Relaxed surfaces of InSe2Ag (P3m1)

Miller indices refer to the conventional cell with roughly a = 4.0 Å, c = 7.0 Å. A slab's termination, or an adsorbate's site, needn't be the most stable one. Unless it was free, the lattice is the bulk crystal's, which may come from another functional.

A (01-11) slab (10 Ag, 10 In and 20 Se atoms), relaxed in r2SCAN+rVV10 with the first 18 atoms held:
40
Lattice="7.9223 0 0 -1.9806 7.9364 0 0 0 29.8672" pbc="T T F"
Se 0 3.302 11.389
Se 3.961 3.302 11.389
Ag 1.981 7.07 13.387
Ag 5.942 7.07 13.387
Se 1.981 0.998 13.761
Se 5.942 0.998 13.761
In 0 3.001 14.069
In 3.961 3.001 14.069
Se 1.981 4.785 14.482
Se 5.942 4.785 14.482
Ag 1.981 0.616 16.48
Ag 5.942 0.616 16.48
Se 0 2.481 16.855
Se 3.961 2.481 16.855
In 1.981 4.484 17.162
In 5.942 4.484 17.162
Se 0 6.267 17.576
Se 3.961 6.267 17.576
Se 4.312 5.989 7.319
Se 0.212 6.252 7.327
Ag 0.967 3.981 7.954
Se 1.971 1.744 8.142
In 2.332 7.561 8.085
In 5.943 7.905 8.081
Se 5.87 1.776 8.167
Ag 4.289 5.177 9.734
Ag -0.145 5.519 10.016
In 2.005 1.487 10.823
Se 1.998 7.441 10.758
Se 5.975 7.435 10.766
In 5.923 1.522 10.858
Ag 0.152 0.554 18.621
Ag 3.63 1.282 19.121
Se 2.013 3.898 19.899
Se 5.894 4.08 19.98
In 0.028 5.781 20.189
In 3.734 5.942 20.196
Ag 6.309 1.673 20.467
Se 5.696 7.531 21.012
Se 1.76 7.569 21.057

A (01-11) slab (10 Ag, 10 In and 20 Se atoms), relaxed in r2SCAN+rVV10 with the first 12 atoms held:
40
Lattice="7.9223 0 0 -1.9806 7.9364 0 0 0 27.8692" pbc="T T F"
Se 0 3.302 11.389
Se 3.961 3.302 11.389
Ag 1.981 7.07 13.387
Ag 5.942 7.07 13.387
Se 1.981 0.998 13.761
Se 5.942 0.998 13.761
In 0 3.001 14.069
In 3.961 3.001 14.069
Se 1.981 4.785 14.482
Se 5.942 4.785 14.482
Ag 1.981 0.616 16.48
Ag 5.942 0.616 16.48
Se 0.249 6.179 7.17
Se 4.21 6.179 7.17
Ag 0.91 3.955 8.081
Ag 4.872 3.955 8.081
In -1.788 7.699 8.116
In 2.173 7.699 8.116
Se 1.993 1.718 8.262
Se 5.954 1.718 8.262
Ag -0.053 5.553 10.159
Ag 3.908 5.553 10.159
Se 1.983 7.36 10.728
Se 5.945 7.36 10.728
In 1.973 1.512 11.035
In 5.934 1.512 11.035
Se -0.011 2.423 16.771
Se 3.951 2.423 16.771
In 2.013 4.41 17.242
In 5.974 4.41 17.242
Se 0.035 6.236 17.403
Se 3.996 6.236 17.403
Ag 0.558 1.674 19.531
Ag 4.519 1.674 19.531
Se 1.833 3.909 19.863
Se 5.794 3.909 19.863
In 0.302 6.099 20.029
In 4.264 6.099 20.029
Se -1.659 7.523 20.964
Se 2.302 7.523 20.964

A (01-12) slab (6 Ag, 6 In and 12 Se atoms), relaxed in r2SCAN+rVV10 with the first 8 atoms held:
24
Lattice="3.9611 0 0 0 9.9142 0 0 0 27.5041" pbc="T T F"
Se 1.981 6.6 12.153
In 0 4.777 12.316
Se 1.981 2.777 12.649
Ag 0 0.889 12.875
Se 0 8.974 14.629
In 1.981 7.151 14.793
Se 0 5.151 15.125
Ag 1.981 3.263 15.351
Se 2.033 1.803 7.127
Se 1.674 8.011 7.313
In 3.955 0.077 7.581
Ag 0.428 6.218 8.514
Se 3.91 4.101 9.701
In 1.924 2.244 9.82
Ag 2.142 8.003 9.956
Se 3.84 0.294 10.277
Se 1.926 1.411 17.139
In 0.051 9.414 17.221
Ag 3.378 4.964 17.648
Se 1.947 7.462 17.639
In 1.409 2.274 19.637
Ag 2.857 8.99 19.629
Se 3.387 3.931 19.953
Se 0.83 0.109 20.882
